Relaxed structures from a DFT study of Pt (Fm-3m); in shear on (001) along [100]

They can include metastable forms, forms that only their symmetry keeps from distorting, and reference structures, such as a clean host or a free molecule. Many lattices were held, and may come from another functional.

The crystal (Pt), relaxed in r2SCAN with its shear strain held at 1.4% and its other strains free:
{"group": "Immm", "cell": {"a": 2.769, "b": 2.808, "c": 3.934}, "sites": [["Pt", "2a", 0, 0, 0]]}

The crystal (Pt), relaxed in r2SCAN with its shear strain held at 3.5% and its other strains free:
{"group": "C2/m", "cell": {"a": 3.958, "b": 3.906, "c": 2.751, "beta": 133.97}, "sites": [["Pt", "2a", 0, 0, 0]]}

The crystal (Pt), relaxed in r2SCAN with its shear strain held at 7% and its other strains free:
{"group": "C2/m", "cell": {"a": 4.013, "b": 3.814, "c": 2.74, "beta": 132.99}, "sites": [["Pt", "2a", 0, 0, 0]]}

The crystal (Pt), relaxed in r2SCAN with its shear strain held at 10.5% and its other strains free:
{"group": "C2/m", "cell": {"a": 4.1, "b": 3.676, "c": 2.75, "beta": 132.08}, "sites": [["Pt", "2a", 0, 0, 0]]}

The crystal (Pt), relaxed in r2SCAN with its shear strain held at 2.45% and its other strains free:
{"group": "C2/m", "cell": {"a": 3.949, "b": 3.923, "c": 2.759, "beta": 134.28}, "sites": [["Pt", "2a", 0, 0, 0]]}

The crystal (Pt), relaxed in r2SCAN with its shear strain held at 2.98% and its other strains free:
{"group": "C2/m", "cell": {"a": 3.953, "b": 3.915, "c": 2.754, "beta": 134.13}, "sites": [["Pt", "2a", 0, 0, 0]]}

The crystal (Pt), relaxed in r2SCAN with its shear strain held at 5.25% and its other strains free:
{"group": "C2/m", "cell": {"a": 3.982, "b": 3.865, "c": 2.743, "beta": 133.47}, "sites": [["Pt", "2a", 0, 0, 0]]}

The crystal (Pt), relaxed in r2SCAN with its shear strain held at 4.37% and its other strains free:
{"group": "C2/m", "cell": {"a": 3.968, "b": 3.887, "c": 2.746, "beta": 133.72}, "sites": [["Pt", "2a", 0, 0, 0]]}

The crystal (Pt), relaxed in r2SCAN with its shear strain held at 4.73% and its other strains free:
{"group": "C2/m", "cell": {"a": 3.973, "b": 3.879, "c": 2.745, "beta": 133.62}, "sites": [["Pt", "2a", 0, 0, 0]]}

The crystal (Pt), relaxed in PBEsol with its shear strain held at 1.4% and its other strains free:
{"group": "Immm", "cell": {"a": 2.753, "b": 2.792, "c": 3.913}, "sites": [["Pt", "2a", 0, 0, 0]]}

The crystal (Pt), relaxed in PBEsol with its shear strain held at 3.5% and its other strains free:
{"group": "C2/m", "cell": {"a": 3.932, "b": 3.89, "c": 2.734, "beta": 133.96}, "sites": [["Pt", "2a", 0, 0, 0]]}

The crystal (Pt), relaxed in PBEsol with its shear strain held at 7% and its other strains free:
{"group": "C2/m", "cell": {"a": 3.981, "b": 3.807, "c": 2.72, "beta": 132.96}, "sites": [["Pt", "2a", 0, 0, 0]]}

The crystal (Pt), relaxed in PBEsol with its shear strain held at 10.5% and its other strains free:
{"group": "C2/m", "cell": {"a": 4.064, "b": 3.679, "c": 2.725, "beta": 132.07}, "sites": [["Pt", "2a", 0, 0, 0]]}

The crystal (Pt), relaxed in PBEsol with its shear strain held at 4.37% and its other strains free:
{"group": "C2/m", "cell": {"a": 3.941, "b": 3.874, "c": 2.728, "beta": 133.71}, "sites": [["Pt", "2a", 0, 0, 0]]}

The crystal (Pt), relaxed in PBEsol with its shear strain held at 5.68% and its other strains free:
{"group": "C2/m", "cell": {"a": 3.958, "b": 3.844, "c": 2.723, "beta": 133.32}, "sites": [["Pt", "2a", 0, 0, 0]]}

The crystal (Pt), relaxed in PBEsol with its shear strain held at 5.25% and its other strains free:
{"group": "C2/m", "cell": {"a": 3.952, "b": 3.855, "c": 2.724, "beta": 133.45}, "sites": [["Pt", "2a", 0, 0, 0]]}

The crystal (Pt), relaxed in PBEsol with its shear strain held at 6.56% and its other strains free:
{"group": "C2/m", "cell": {"a": 3.973, "b": 3.82, "c": 2.72, "beta": 133.08}, "sites": [["Pt", "2a", 0, 0, 0]]}

The crystal (Pt), relaxed in PBEsol with its shear strain held at 6.12% and its other strains free:
{"group": "C2/m", "cell": {"a": 3.965, "b": 3.832, "c": 2.721, "beta": 133.2}, "sites": [["Pt", "2a", 0, 0, 0]]}

The crystal (Pt), relaxed in RPBE with its shear strain held at 1.4% and its other strains free:
{"group": "Immm", "cell": {"a": 2.806, "b": 2.845, "c": 3.988}, "sites": [["Pt", "2a", 0, 0, 0]]}

The crystal (Pt), relaxed in RPBE with its shear strain held at 3.5% and its other strains free:
{"group": "C2/m", "cell": {"a": 4.008, "b": 3.962, "c": 2.786, "beta": 133.96}, "sites": [["Pt", "2a", 0, 0, 0]]}

The crystal (Pt), relaxed in RPBE with its shear strain held at 7% and its other strains free:
{"group": "C2/m", "cell": {"a": 4.061, "b": 3.874, "c": 2.774, "beta": 132.97}, "sites": [["Pt", "2a", 0, 0, 0]]}

The crystal (Pt), relaxed in RPBE with its shear strain held at 10.5% and its other strains free:
{"group": "Immm", "cell": {"a": 2.781, "b": 3.077, "c": 3.742}, "sites": [["Pt", "2a", 0, 0, 0]]}

The crystal (Pt), relaxed in RPBE with its shear strain held at 4.37% and its other strains free:
{"group": "C2/m", "cell": {"a": 4.018, "b": 3.945, "c": 2.781, "beta": 133.71}, "sites": [["Pt", "2a", 0, 0, 0]]}

The crystal (Pt), relaxed in RPBE with its shear strain held at 6.12% and its other strains free:
{"group": "C2/m", "cell": {"a": 4.044, "b": 3.901, "c": 2.775, "beta": 133.21}, "sites": [["Pt", "2a", 0, 0, 0]]}

The crystal (Pt), relaxed in RPBE with its shear strain held at 5.25% and its other strains free:
{"group": "C2/m", "cell": {"a": 4.03, "b": 3.924, "c": 2.778, "beta": 133.45}, "sites": [["Pt", "2a", 0, 0, 0]]}
